Relaxed point defects in BAs (P63mc)

Each is one defect in a periodic cell, named by the atoms that it adds and removes. Nearby atoms may have rearranged, and its site needn't be the most stable one. Unless it was free, the lattice is the bulk crystal's, which may come from another functional.

One As vacancy (As53B54, charge -2, atomic moments summing to 0.5 μB), relaxed in r2SCAN+rVV10:
107
Lattice="10.1104 0 0 5.0552 8.7559 0 0 0 16.5837" pbc="T T T"
B 1.76 2.962 0.045
B 8.342 2.972 0.03
B 5.059 8.649 0.025
As 10.11 0.001 2.046
As 3.367 -0.001 2.069
As 1.684 2.917 2.063
As 5.053 2.914 2.061
As 8.426 2.916 2.052
As 6.742 5.837 2.06
As 10.109 5.832 2.07
As 13.476 5.837 2.061
As 11.796 8.755 2.067
B 3.368 1.946 2.771
B 6.745 1.946 2.766
B 10.11 1.945 2.762
B 5.056 4.865 2.758
B 8.427 4.86 2.769
B 11.795 4.86 2.772
B 6.739 7.786 2.767
B 10.112 7.783 2.763
B 13.484 7.787 2.764
As 3.374 1.944 4.83
As 6.742 1.946 4.828
As 10.111 1.946 4.825
As 5.057 4.865 4.827
As 8.428 4.866 4.83
As 11.796 4.868 4.831
As 6.743 7.784 4.828
As 10.113 7.784 4.829
As 13.481 7.785 4.827
B 1.687 0.976 5.524
B 5.06 0.979 5.523
B 8.431 0.976 5.525
B 3.374 3.894 5.524
B 6.744 3.894 5.523
B 10.114 3.892 5.524
B 5.059 6.813 5.523
B 8.427 6.812 5.525
B 11.803 6.812 5.524
As 1.688 0.975 7.592
As 5.058 0.972 7.588
As 8.428 0.975 7.593
As 3.373 3.894 7.592
As 6.744 3.893 7.591
As 10.113 3.894 7.592
As 5.058 6.813 7.591
As 8.431 6.814 7.589
As 11.796 6.814 7.588
B 0.006 0.005 8.288
B 3.384 0.002 8.281
B 1.69 2.922 8.29
B 5.061 2.921 8.286
B 8.432 2.922 8.289
B 3.374 5.843 8.286
B 6.747 5.842 8.285
B 10.117 5.848 8.281
B 11.791 8.755 8.282
As 3.376 0.004 10.365
As 6.741 0.001 10.366
As 10.115 0.01 10.382
As 5.059 2.92 10.376
As 8.436 2.918 10.383
As 11.793 2.918 10.384
As 3.373 5.841 10.376
As 6.746 5.841 10.375
As 10.116 5.841 10.365
B 1.697 0.965 11.079
B 5.056 0.968 11.064
B 8.418 0.968 11.081
B 3.369 3.89 11.068
B 6.745 3.891 11.068
B 10.11 3.905 11.08
B 5.057 6.814 11.067
B 8.432 6.814 11.065
B 11.792 6.813 11.065
As 5.054 0.977 13.135
As 3.365 3.887 13.138
As 6.744 3.888 13.136
As 5.054 6.814 13.135
As 8.421 6.807 13.134
As 11.799 6.805 13.135
As 1.632 0.998 13.156
As 8.472 0.998 13.151
As 10.106 3.832 13.158
B 3.35 1.934 13.813
B 6.751 1.934 13.813
B 10.099 1.934 13.815
B 11.778 4.849 13.814
B 5.053 4.862 13.815
B 8.435 4.853 13.815
B 6.736 7.795 13.813
B 10.108 7.78 13.812
B 13.476 7.796 13.812
As 3.331 1.939 15.877
As 6.777 1.944 15.877
As 8.427 4.841 15.881
As 11.775 4.834 15.88
As 5.054 4.863 15.882
As 6.721 7.795 15.879
As 10.109 7.781 15.88
As 13.498 7.81 15.876
B 5.054 2.902 16.557
B 6.75 5.842 16.55
B 10.104 5.829 16.564
B 13.466 5.844 16.555
B 8.416 8.751 16.563
B 11.797 8.755 16.561

One B vacancy (As54B53, charge -3), loosely relaxed in r2SCAN+rVV10:
107
Lattice="10.1104 0 0 5.0552 8.7559 0 0 0 16.5837" pbc="T T T"
B 1.697 2.924 0.018
B 5.052 2.914 -0.001
B 8.406 2.921 0.019
B 6.74 5.837 0.001
B 13.474 5.838 0
B 5.048 8.74 0.02
As 3.347 0.006 2.088
As 10.089 0.108 2.115
As 8.498 2.847 2.115
As 5.055 2.908 2.087
As 11.727 2.872 2.114
As 6.746 5.843 2.089
As 10.104 5.81 2.088
As 13.469 5.845 2.088
As 11.793 8.755 2.087
B 3.365 1.975 2.746
B 6.744 1.971 2.745
B 8.404 4.82 2.741
B 11.816 4.839 2.746
B 6.692 7.79 2.741
B 13.506 7.78 2.744
B 5.055 4.867 2.757
B 10.099 7.774 2.753
As 10.111 1.948 4.713
As 3.36 1.945 4.82
As 6.749 1.942 4.819
As 5.056 4.867 4.825
As 8.434 4.853 4.817
As 11.789 4.857 4.821
As 6.734 7.8 4.817
As 10.108 7.782 4.826
As 13.48 7.796 4.818
B 1.658 0.997 5.521
B 5.056 0.982 5.515
B 8.455 0.992 5.518
B 3.372 3.894 5.514
B 6.746 3.891 5.512
B 10.115 3.859 5.522
B 5.056 6.819 5.512
B 8.417 6.807 5.511
B 11.802 6.809 5.515
As 1.691 0.976 7.576
As 5.058 0.974 7.585
As 8.426 0.976 7.573
As 3.371 3.894 7.583
As 6.745 3.893 7.582
As 10.114 3.899 7.577
As 5.058 6.818 7.582
As 8.429 6.814 7.583
As 11.796 6.815 7.586
B 0.005 0.011 8.278
B 3.375 0.007 8.288
B 6.745 0.006 8.288
B 1.688 2.923 8.28
B 5.061 2.925 8.28
B 8.434 2.922 8.278
B 3.376 5.844 8.28
B 6.745 5.843 8.278
B 10.116 5.842 8.288
As 0.005 0.007 10.369
As 3.378 0.004 10.37
As 6.743 0.004 10.371
As 1.69 2.924 10.37
As 5.061 2.923 10.371
As 8.432 2.924 10.369
As 3.375 5.844 10.371
As 6.746 5.844 10.369
As 10.116 5.846 10.37
B 1.69 0.976 11.072
B 5.058 0.974 11.072
B 8.427 0.976 11.072
B 3.374 3.896 11.072
B 6.744 3.895 11.071
B 10.113 3.897 11.072
B 5.058 6.815 11.072
B 8.429 6.815 11.072
B 11.797 6.815 11.073
As 1.685 0.976 13.137
As 5.057 0.976 13.134
As 8.428 0.976 13.137
As 3.371 3.894 13.138
As 6.741 3.893 13.137
As 10.112 3.893 13.138
As 5.056 6.814 13.138
As 8.426 6.812 13.135
As 11.798 6.812 13.135
B 3.372 1.943 13.828
B 6.736 1.943 13.828
B 10.11 1.947 13.836
B 5.054 4.865 13.829
B 8.425 4.868 13.829
B 11.793 4.869 13.829
B 6.742 7.783 13.83
B 10.109 7.783 13.826
B 13.475 7.784 13.829
As 10.11 1.946 15.902
As 3.364 1.953 15.897
As 6.744 1.951 15.897
As 5.054 4.865 15.9
As 8.421 4.854 15.898
As 11.798 4.855 15.898
As 6.729 7.786 15.899
As 10.107 7.781 15.896
As 13.486 7.785 15.898
B 3.362 0.001 16.58
B 10.106 5.829 16.58
B 11.791 8.754 16.579

One B vacancy (As54B53, charge -2, atomic moments summing to 0.6 μB), relaxed in r2SCAN+rVV10:
107
Lattice="10.1104 0 0 5.0552 8.7559 0 0 0 16.5837" pbc="T T T"
B 8.411 2.932 0.006
B 5.057 8.734 0.01
As 6.748 0.002 2.084
As 10.126 0.083 2.096
As 5.052 2.913 2.08
As 8.501 2.901 2.09
As 11.757 2.904 2.061
As 6.74 5.838 2.083
As 10.095 5.83 2.084
As 13.473 5.839 2.082
As 8.407 8.745 2.084
B 6.702 7.771 2.748
B 3.338 1.94 2.768
B 6.763 1.957 2.762
B 8.399 4.842 2.75
B 11.781 4.844 2.765
B 5.05 4.862 2.764
B 10.109 7.784 2.763
B 13.506 7.79 2.756
As 10.107 1.949 4.744
As 3.354 1.941 4.836
As 6.752 1.943 4.83
As 5.054 4.865 4.83
As 8.432 4.856 4.826
As 11.783 4.856 4.835
As 6.735 7.795 4.824
As 10.108 7.782 4.831
As 13.482 7.796 4.826
B 1.656 0.988 5.535
B 5.057 0.98 5.517
B 8.453 0.99 5.531
B 3.369 3.893 5.517
B 6.744 3.893 5.516
B 10.108 3.863 5.538
B 5.056 6.816 5.516
B 8.418 6.808 5.516
B 11.801 6.811 5.517
As 1.689 0.974 7.588
As 5.056 0.973 7.589
As 8.425 0.974 7.586
As 3.37 3.893 7.587
As 6.744 3.893 7.585
As 10.111 3.899 7.59
As 5.057 6.816 7.585
As 8.429 6.814 7.587
As 11.795 6.813 7.588
B 0.004 0.007 8.283
B 3.375 0.006 8.29
B 6.743 0.004 8.288
B 1.687 2.923 8.283
B 5.06 2.924 8.279
B 8.432 2.922 8.283
B 3.375 5.843 8.279
B 6.745 5.843 8.278
B 10.115 5.843 8.291
As 0.005 0.006 10.372
As 3.377 0.004 10.372
As 6.742 0.004 10.372
As 1.69 2.924 10.372
As 5.06 2.923 10.37
As 8.43 2.924 10.372
As 3.375 5.843 10.37
As 6.745 5.843 10.369
As 10.116 5.845 10.372
B 1.69 0.976 11.071
B 5.057 0.974 11.07
B 8.426 0.975 11.071
B 3.374 3.895 11.07
B 6.742 3.895 11.07
B 10.113 3.897 11.07
B 5.058 6.814 11.07
B 8.429 6.814 11.069
B 11.797 6.814 11.07
As 1.685 0.975 13.134
As 5.057 0.976 13.133
As 8.427 0.976 13.135
As 3.371 3.894 13.135
As 6.742 3.893 13.135
As 10.111 3.892 13.133
As 5.056 6.814 13.135
As 8.428 6.813 13.13
As 11.798 6.814 13.132
B 3.371 1.943 13.824
B 6.737 1.944 13.827
B 10.11 1.947 13.827
B 5.054 4.865 13.824
B 8.426 4.87 13.821
B 11.792 4.869 13.821
B 6.744 7.782 13.822
B 10.11 7.784 13.824
B 13.476 7.783 13.827
As 3.368 1.945 15.89
As 10.104 1.94 15.889
As 6.744 1.951 15.895
As 5.055 4.865 15.893
As 8.421 4.861 15.886
As 11.794 4.865 15.887
As 6.734 7.782 15.888
As 10.11 7.784 15.892
As 13.486 7.784 15.895
B 6.74 0 16.579
B 1.691 2.925 16.573
B 5.051 2.916 16.58
B 6.739 5.836 16.58
B 10.104 5.834 16.577
B 13.476 5.835 16.58
B 8.419 8.752 16.578

One interstitial As atom (As55B54, charge +1), loosely relaxed in r2SCAN+rVV10:
109
Lattice="10.1104 0 0 5.0552 8.7559 0 0 0 16.5837" pbc="T T T"
B 5.03 2.911 0.005
B 10.089 5.828 -0.001
B 8.428 8.728 0.009
B 11.739 8.733 0.012
As 1.078 0.382 1.719
As 8.949 0.394 1.697
As 5.026 2.953 2.091
As 8.35 2.991 2.081
As 11.81 2.996 2.08
As 6.722 5.839 2.077
As 10.086 5.809 2.093
As 13.452 5.841 2.08
As 8.567 8.716 2.125
As 11.586 8.717 2.129
B 3.379 1.959 2.795
B 6.674 1.956 2.8
B 10.087 2.044 2.784
B 5.035 4.899 2.79
B 8.395 4.891 2.807
B 11.791 4.893 2.806
B 6.891 7.716 2.843
B 13.267 7.716 2.838
B 10.078 7.694 2.87
As 10.091 1.93 4.844
As 5.037 4.871 4.85
As 3.358 1.949 4.855
As 6.711 1.949 4.858
As 8.402 4.868 4.862
As 11.782 4.868 4.86
As 6.729 7.782 4.869
As 10.085 7.761 4.905
As 13.448 7.784 4.866
B 1.674 0.975 5.532
B 5.036 0.969 5.546
B 8.4 0.975 5.533
B 3.357 3.896 5.54
B 6.72 3.897 5.54
B 10.094 3.889 5.525
B 5.036 6.814 5.53
B 8.401 6.802 5.576
B 11.778 6.804 5.571
As 1.673 0.976 7.6
As 5.043 0.974 7.608
As 8.413 0.975 7.601
As 3.36 3.894 7.603
As 6.726 3.893 7.604
As 10.099 3.889 7.596
As 5.041 6.813 7.601
As 8.406 6.808 7.622
As 11.784 6.808 7.619
B 3.359 0.004 8.291
B 6.73 0.004 8.291
B 10.1 0.004 8.286
B 5.045 2.921 8.292
B 8.415 2.923 8.285
B 11.786 2.923 8.285
B 6.725 5.838 8.294
B 10.098 5.837 8.288
B 13.472 5.839 8.292
As 3.36 0.005 10.374
As 6.73 0.005 10.375
As 10.1 0.003 10.374
As 5.045 2.921 10.378
As 8.415 2.922 10.373
As 11.786 2.922 10.371
As 6.727 5.837 10.378
As 10.101 5.838 10.366
As 13.473 5.837 10.376
B 1.673 0.975 11.063
B 5.042 0.974 11.069
B 8.412 0.975 11.064
B 3.358 3.89 11.07
B 6.727 3.889 11.07
B 10.098 3.897 11.055
B 5.041 6.81 11.065
B 8.413 6.809 11.053
B 11.783 6.81 11.055
As 1.673 0.977 13.123
As 5.041 0.971 13.133
As 8.408 0.979 13.125
As 3.356 3.888 13.135
As 6.727 3.888 13.135
As 10.097 3.904 13.109
As 5.041 6.805 13.124
As 8.417 6.806 13.107
As 11.777 6.806 13.111
B 3.354 1.938 13.829
B 6.72 1.939 13.83
B 10.092 1.965 13.782
B 5.038 4.859 13.82
B 8.409 4.866 13.81
B 11.779 4.866 13.81
B 6.73 7.777 13.784
B 10.093 7.774 13.801
B 13.458 7.78 13.789
As 10.09 1.999 15.828
As 6.757 7.736 15.841
As 3.353 1.933 15.901
As 6.714 1.935 15.902
As 5.036 4.851 15.885
As 8.409 4.867 15.875
As 11.777 4.866 15.875
As 13.417 7.732 15.851
As 10.087 7.761 15.862
B 10.091 0.026 16.456
B 8.392 2.929 16.572
B 11.779 2.93 16.572
B 6.715 5.818 16.576
B 13.459 5.814 16.58

One interstitial As atom (As55B54, charge +3), loosely relaxed in r2SCAN+rVV10:
109
Lattice="10.1104 0 0 5.0552 8.7559 0 0 0 16.5837" pbc="T T T"
B 6.739 0.006 0.009
B 5.095 2.939 0.021
B 8.373 2.939 0.026
B 3.376 5.832 0.009
B 6.734 5.778 0.027
B 10.102 5.832 0.008
As 1.701 0.98 0.7
As 6.739 0 2.094
As 5.061 2.92 2.096
As 8.403 2.921 2.101
As 3.371 5.834 2.094
As 6.734 5.813 2.101
As 10.102 5.831 2.093
As 11.785 3.016 2.197
As 8.505 8.695 2.196
As 15.081 8.705 2.189
B 6.734 1.94 2.797
B 3.391 1.957 2.81
B 10.078 1.961 2.814
B 5.049 4.86 2.797
B 8.426 4.862 2.798
B 11.798 4.946 2.83
B 6.738 7.744 2.814
B 10.183 7.744 2.83
B 13.414 7.745 2.828
As 3.371 1.946 4.878
As 6.74 1.947 4.858
As 10.106 1.947 4.88
As 5.056 4.864 4.858
As 8.425 4.864 4.859
As 11.796 4.877 4.886
As 6.74 7.777 4.88
As 10.122 7.776 4.885
As 13.47 7.776 4.883
B 1.686 0.973 5.542
B 5.063 0.975 5.541
B 8.421 0.974 5.543
B 3.376 3.897 5.542
B 6.742 3.893 5.536
B 10.11 3.898 5.543
B 5.054 6.806 5.544
B 8.431 6.807 5.544
B 11.799 6.812 5.576
As 1.687 0.974 7.606
As 5.058 0.977 7.604
As 8.426 0.976 7.606
As 3.374 3.892 7.605
As 6.743 3.893 7.599
As 10.111 3.894 7.605
As 5.058 6.81 7.607
As 8.427 6.81 7.606
As 11.797 6.81 7.621
B 0.004 0.003 8.28
B 3.376 0.004 8.279
B 6.744 0.007 8.283
B 1.69 2.923 8.28
B 5.062 2.924 8.282
B 8.429 2.924 8.283
B 3.378 5.838 8.284
B 6.745 5.839 8.282
B 10.113 5.84 8.284
As 0.003 0.002 10.362
As 3.377 0.002 10.362
As 6.745 0.006 10.365
As 1.69 2.924 10.362
As 5.063 2.924 10.365
As 8.428 2.924 10.366
As 3.377 5.84 10.365
As 6.745 5.838 10.366
As 10.115 5.841 10.361
B 1.688 0.974 11.041
B 5.059 0.976 11.044
B 8.428 0.976 11.046
B 3.374 3.894 11.044
B 10.113 3.896 11.043
B 5.059 6.811 11.046
B 8.429 6.81 11.044
B 11.798 6.811 11.045
B 6.743 3.894 11.058
As 1.685 0.973 13.099
As 5.069 0.971 13.103
As 8.414 0.972 13.104
As 3.375 3.904 13.102
As 6.742 3.892 13.118
As 10.109 3.907 13.1
As 5.048 6.801 13.104
As 8.439 6.801 13.101
As 11.799 6.812 13.099
B 3.371 1.946 13.74
B 10.107 1.95 13.745
B 6.742 7.776 13.745
B 6.739 1.95 13.811
B 5.059 4.86 13.81
B 8.422 4.861 13.809
B 11.796 4.866 13.791
B 10.113 7.782 13.791
B 13.48 7.783 13.792
As 3.481 2.01 15.783
As 9.99 2.013 15.788
As 11.8 4.919 15.85
As 6.738 7.641 15.787
As 6.737 1.943 15.877
As 5.051 4.862 15.876
As 8.429 4.865 15.874
As 10.161 7.76 15.85
As 13.433 7.756 15.852
B 11.788 2.99 16.558
B 8.484 8.713 16.561
B 15.107 8.722 16.571

One interstitial As atom (As55B54, charge -1), loosely relaxed in r2SCAN+rVV10:
109
Lattice="10.1104 0 0 5.0552 8.7559 0 0 0 16.5837" pbc="T T T"
B 5.021 2.926 0.01
B 8.39 2.912 0.011
B 11.73 2.896 0.033
B 10.071 5.831 -0.001
B 6.701 5.863 0.019
B 8.374 8.746 0.027
As 4.685 7.799 1.447
As 3.562 0.001 2.125
As 0.976 0.566 2.143
As 8.456 2.908 2.105
As 5.098 2.957 2.097
As 11.828 3.027 2.126
As 10.094 5.841 2.096
As 13.354 5.752 2.105
As 6.736 5.919 2.118
As 11.797 8.75 2.052
B 13.327 7.694 2.741
B 6.773 1.942 2.77
B 3.434 1.99 2.795
B 5.04 4.908 2.779
B 8.417 4.872 2.789
B 11.742 4.877 2.832
B 10.214 7.782 2.793
B 10.167 2.118 2.921
B 7.059 7.801 2.977
As 6.759 1.95 4.836
As 5.065 4.881 4.841
As 13.533 7.808 4.792
As 3.397 1.966 4.857
As 10.133 2.002 4.922
As 8.446 4.876 4.86
As 11.8 4.889 4.878
As 10.16 7.788 4.858
As 6.832 7.788 4.951
B 5.079 0.983 5.538
B 8.45 0.991 5.526
B 3.385 3.912 5.543
B 6.754 3.902 5.524
B 5.097 6.831 5.522
B 11.852 6.841 5.546
B 1.716 1.001 5.572
B 10.126 3.93 5.599
B 8.49 6.807 5.599
As 1.701 0.992 7.624
As 5.064 0.982 7.602
As 8.431 0.979 7.594
As 3.376 3.902 7.604
As 6.743 3.898 7.591
As 10.116 3.913 7.631
As 5.065 6.823 7.591
As 8.46 6.81 7.632
As 11.814 6.822 7.605
B 0.01 0.014 8.29
B 3.385 0.01 8.304
B 6.749 0.013 8.292
B 5.062 2.929 8.293
B 8.428 2.931 8.287
B 11.804 2.937 8.308
B 3.385 5.848 8.29
B 6.754 5.845 8.283
B 10.131 5.846 8.307
As 3.367 0.007 10.385
As 6.729 0.004 10.373
As 10.105 0.007 10.377
As 5.05 2.925 10.381
As 8.413 2.923 10.37
As 11.791 2.927 10.387
As 6.733 5.84 10.367
As 10.097 5.834 10.359
As 13.473 5.839 10.371
B 11.76 6.797 11.026
B 1.675 0.98 11.077
B 5.044 0.979 11.081
B 8.41 0.979 11.06
B 3.362 3.894 11.082
B 6.728 3.897 11.076
B 10.092 3.893 11.064
B 5.045 6.808 11.058
B 8.417 6.806 11.058
As 1.66 0.975 13.138
As 5.027 0.975 13.146
As 8.388 0.968 13.113
As 3.345 3.89 13.148
As 6.713 3.896 13.144
As 10.072 3.881 13.119
As 5.018 6.806 13.111
As 8.396 6.801 13.111
As 11.718 6.777 13.053
B 13.372 7.739 13.674
B 6.711 1.947 13.827
B 10.073 1.944 13.816
B 11.747 4.849 13.8
B 5.023 4.869 13.839
B 8.396 4.862 13.831
B 6.719 7.773 13.784
B 10.068 7.772 13.802
B 3.338 1.944 13.852
As 13.304 7.723 15.678
As 6.689 7.786 15.832
As 3.327 1.943 15.934
As 6.701 1.949 15.897
As 10.046 1.919 15.884
As 11.725 4.827 15.868
As 5.012 4.878 15.917
As 8.384 4.868 15.906
As 10.045 7.776 15.873
B 14.961 8.672 16.248
B 11.725 8.743 16.54
B 13.391 5.81 16.56

One interstitial As atom (As55B54, charge +2, atomic moments summing to 0.6 μB), loosely relaxed in r2SCAN+rVV10:
109
Lattice="10.1104 0 0 5.0552 8.7559 0 0 0 16.5837" pbc="T T T"
B 6.738 0.005 0.008
B 5.104 2.944 0.008
B 8.366 2.939 0.01
B 3.374 5.832 0.007
B 6.731 5.778 0.012
B 10.104 5.833 0.005
As 1.687 0.974 0.678
As 5.062 2.92 2.094
As 8.409 2.919 2.094
As 3.368 5.834 2.095
As 6.735 5.819 2.096
As 10.106 5.833 2.093
As 11.793 8.753 2.096
As 11.789 3.001 2.196
As 8.499 8.704 2.193
As 15.085 8.707 2.187
B 6.737 1.942 2.792
B 3.396 1.957 2.819
B 10.079 1.958 2.819
B 5.051 4.862 2.792
B 8.427 4.863 2.791
B 11.799 4.931 2.823
B 6.738 7.747 2.818
B 13.415 7.746 2.826
B 10.174 7.751 2.826
As 3.378 1.948 4.878
As 6.74 1.945 4.855
As 10.102 1.947 4.878
As 5.056 4.863 4.854
As 8.425 4.863 4.854
As 11.796 4.873 4.88
As 6.74 7.773 4.878
As 10.123 7.777 4.882
As 13.47 7.776 4.881
B 1.687 0.973 5.54
B 5.064 0.973 5.547
B 8.421 0.973 5.547
B 3.375 3.898 5.546
B 6.743 3.893 5.536
B 10.111 3.898 5.545
B 5.054 6.806 5.546
B 8.432 6.806 5.544
B 11.799 6.81 5.572
As 1.687 0.974 7.604
As 5.06 0.975 7.607
As 8.426 0.974 7.607
As 3.374 3.894 7.607
As 6.743 3.893 7.598
As 10.112 3.894 7.606
As 5.057 6.81 7.607
As 8.429 6.81 7.605
As 11.797 6.811 7.617
B 0.005 0.004 8.285
B 3.375 0.004 8.283
B 6.745 0.004 8.287
B 1.69 2.922 8.283
B 5.062 2.923 8.285
B 8.429 2.924 8.284
B 3.376 5.84 8.288
B 6.746 5.84 8.284
B 10.115 5.84 8.284
As 0.004 0.004 10.369
As 3.377 0.004 10.367
As 6.746 0.004 10.364
As 1.691 2.924 10.367
As 5.063 2.924 10.368
As 8.429 2.924 10.367
As 3.376 5.841 10.365
As 6.746 5.839 10.368
As 10.117 5.842 10.359
B 5.062 0.975 11.048
B 8.426 0.975 11.049
B 3.374 3.897 11.048
B 10.113 3.898 11.046
B 5.057 6.81 11.049
B 8.432 6.81 11.046
B 11.797 6.811 11.048
B 1.688 0.975 11.055
B 6.744 3.894 11.061
As 1.686 0.975 13.116
As 5.069 0.971 13.103
As 8.414 0.97 13.104
As 3.375 3.904 13.104
As 6.742 3.893 13.121
As 10.11 3.907 13.101
As 5.047 6.803 13.105
As 8.438 6.804 13.101
As 11.798 6.812 13.104
B 3.382 1.951 13.748
B 10.096 1.953 13.748
B 6.74 7.769 13.75
B 6.74 1.948 13.811
B 5.057 4.863 13.811
B 8.424 4.864 13.808
B 11.796 4.867 13.797
B 10.114 7.783 13.796
B 13.477 7.782 13.797
As 3.494 2.017 15.785
As 9.977 2.02 15.782
As 6.737 7.636 15.784
As 6.736 1.946 15.878
As 5.053 4.861 15.877
As 8.427 4.865 15.875
As 11.801 4.912 15.859
As 10.157 7.764 15.858
As 13.43 7.756 15.859
B 11.785 2.972 16.541
B 8.474 8.72 16.549
B 15.11 8.727 16.548

One interstitial B atom (As54B55, charge +2, atomic moments summing to 0.6 μB), loosely relaxed in r2SCAN+rVV10:
109
Lattice="10.1104 0 0 5.0552 8.7559 0 0 0 16.5837" pbc="T T T"
B 6.735 0.008 0.015
B 0.084 0.052 0.045
B 3.282 0.057 0.039
B 1.687 2.813 0.037
B 5.09 2.937 0.034
B 8.381 2.935 0.041
B 3.375 5.828 0.015
B 6.734 5.788 0.043
B 10.097 5.829 0.016
B 1.677 0.935 0.239
As 0 -0.001 2.141
As 6.739 -0.001 2.101
As 5.052 2.916 2.109
As 8.413 2.917 2.114
As 11.788 2.912 2.138
As 3.369 5.833 2.101
As 6.734 5.826 2.115
As 10.104 5.832 2.1
As 8.42 8.751 2.143
B 3.371 1.946 2.805
B 6.735 1.942 2.798
B 10.099 1.95 2.805
B 5.05 4.861 2.798
B 8.425 4.863 2.798
B 11.794 4.878 2.789
B 6.739 7.771 2.806
B 10.125 7.773 2.789
B 13.463 7.772 2.789
As 3.372 1.947 4.868
As 6.74 1.946 4.859
As 10.108 1.947 4.867
As 5.055 4.863 4.859
As 8.425 4.864 4.858
As 11.796 4.861 4.857
As 6.741 7.779 4.868
As 10.108 7.785 4.857
As 13.485 7.785 4.857
B 1.686 0.973 5.541
B 5.059 0.974 5.543
B 8.424 0.974 5.542
B 3.372 3.894 5.543
B 6.741 3.892 5.54
B 10.11 3.894 5.541
B 5.055 6.808 5.542
B 8.428 6.808 5.541
B 11.794 6.81 5.532
As 1.688 0.975 7.604
As 5.058 0.974 7.605
As 8.428 0.975 7.604
As 3.373 3.894 7.606
As 6.743 3.893 7.601
As 10.113 3.894 7.603
As 5.058 6.812 7.604
As 8.429 6.812 7.603
As 11.8 6.812 7.596
B 0.003 0.002 8.286
B 3.374 0.003 8.285
B 6.744 0.001 8.285
B 1.688 2.921 8.285
B 5.06 2.922 8.286
B 8.428 2.922 8.285
B 3.373 5.841 8.285
B 6.744 5.839 8.284
B 10.114 5.84 8.285
As 0.005 0.004 10.369
As 3.378 0.004 10.368
As 6.747 0.004 10.37
As 1.692 2.925 10.368
As 5.063 2.924 10.369
As 8.431 2.925 10.368
As 3.376 5.843 10.37
As 6.747 5.84 10.367
As 10.118 5.843 10.368
B 1.689 0.976 11.051
B 5.061 0.977 11.055
B 8.428 0.977 11.054
B 3.376 3.896 11.054
B 6.745 3.895 11.061
B 10.115 3.897 11.054
B 5.06 6.811 11.052
B 8.431 6.812 11.053
B 11.8 6.814 11.072
As 1.689 0.976 13.11
As 5.069 0.974 13.113
As 8.419 0.975 13.113
As 3.377 3.904 13.113
As 6.744 3.893 13.121
As 10.111 3.904 13.112
As 5.051 6.804 13.111
As 8.436 6.804 13.11
As 11.799 6.812 13.141
B 3.377 1.95 13.766
B 10.107 1.949 13.768
B 6.742 1.951 13.818
B 5.061 4.862 13.817
B 8.422 4.862 13.816
B 11.797 4.856 13.821
B 6.741 7.778 13.762
B 10.103 7.789 13.819
B 13.489 7.789 13.819
As 3.455 1.998 15.81
As 10.022 1.997 15.814
As 6.736 7.673 15.806
As 6.74 1.945 15.885
As 5.053 4.863 15.884
As 8.427 4.863 15.883
As 11.796 4.867 15.884
As 10.115 7.781 15.883
As 13.468 7.775 15.881

As in place of one B atom (As55B53, charge +2), loosely relaxed in r2SCAN+rVV10:
108
Lattice="10.1104 0 0 5.0552 8.7559 0 0 0 16.5837" pbc="T T T"
As 0.015 0.014 0.024
B 3.403 -0.001 0.002
B 6.706 0.009 0.001
B 1.702 2.947 0.004
B 5.044 2.911 -0.001
B 8.385 2.938 0.012
B 3.364 5.802 0.004
B 6.735 5.792 0.011
B 10.109 5.838 0.001
As 6.73 0 2.089
As 5.048 2.914 2.084
As 8.413 2.921 2.097
As 11.794 2.921 2.092
As 3.366 5.827 2.091
As 6.735 5.826 2.096
As 10.107 5.835 2.086
As 8.426 8.753 2.09
As 15.16 8.753 2.37
B 3.368 1.944 2.779
B 6.734 1.946 2.781
B 10.106 1.99 2.821
B 5.052 4.859 2.781
B 8.429 4.867 2.786
B 11.789 4.867 2.784
B 6.775 7.759 2.82
B 10.109 7.778 2.783
B 13.441 7.76 2.818
As 3.37 1.947 4.845
As 6.738 1.947 4.846
As 5.054 4.863 4.846
As 8.426 4.866 4.85
As 11.795 4.866 4.849
As 10.111 7.782 4.848
As 10.109 1.965 4.884
As 6.755 7.774 4.883
As 13.466 7.775 4.883
B 1.691 0.978 5.538
B 5.056 0.975 5.528
B 8.423 0.979 5.538
B 3.371 3.894 5.528
B 6.743 3.894 5.528
B 10.112 3.909 5.545
B 5.058 6.806 5.538
B 8.439 6.806 5.544
B 11.787 6.807 5.544
As 1.689 0.978 7.601
As 5.057 0.977 7.592
As 8.426 0.977 7.601
As 3.373 3.894 7.593
As 6.743 3.894 7.592
As 10.113 3.899 7.603
As 5.057 6.811 7.601
As 8.432 6.812 7.602
As 11.795 6.812 7.602
B 0.005 0.005 8.28
B 3.377 0.007 8.279
B 6.743 0.006 8.278
B 1.692 2.925 8.28
B 5.061 2.924 8.278
B 8.429 2.926 8.278
B 3.375 5.84 8.279
B 6.746 5.841 8.277
B 10.116 5.844 8.279
As 0.005 0.005 10.366
As 3.376 0.008 10.362
As 6.744 0.007 10.362
As 1.693 2.925 10.363
As 5.061 2.924 10.365
As 8.429 2.926 10.361
As 3.376 5.84 10.363
As 6.746 5.841 10.36
As 10.118 5.845 10.353
B 10.114 3.901 11.036
B 8.433 6.812 11.035
B 11.797 6.813 11.039
B 1.687 0.976 11.054
B 5.058 0.977 11.057
B 8.428 0.978 11.051
B 3.374 3.894 11.057
B 6.744 3.895 11.056
B 5.059 6.812 11.05
As 1.694 0.98 13.116
As 5.056 0.978 13.118
As 8.417 0.983 13.112
As 3.374 3.893 13.119
As 6.74 3.892 13.117
As 10.113 3.917 13.088
As 5.058 6.8 13.111
As 8.445 6.805 13.088
As 11.786 6.806 13.093
B 3.371 1.948 13.812
B 6.736 1.949 13.811
B 10.107 1.965 13.756
B 5.055 4.86 13.811
B 8.422 4.865 13.801
B 11.8 4.866 13.805
B 6.751 7.773 13.756
B 10.112 7.787 13.805
B 13.475 7.78 13.76
As 10.096 2.187 15.792
As 6.935 7.651 15.792
As 13.303 7.678 15.795
As 3.365 1.943 15.875
As 6.73 1.947 15.874
As 5.051 4.853 15.874
As 8.43 4.869 15.874
As 11.794 4.871 15.877
As 10.114 7.781 15.877
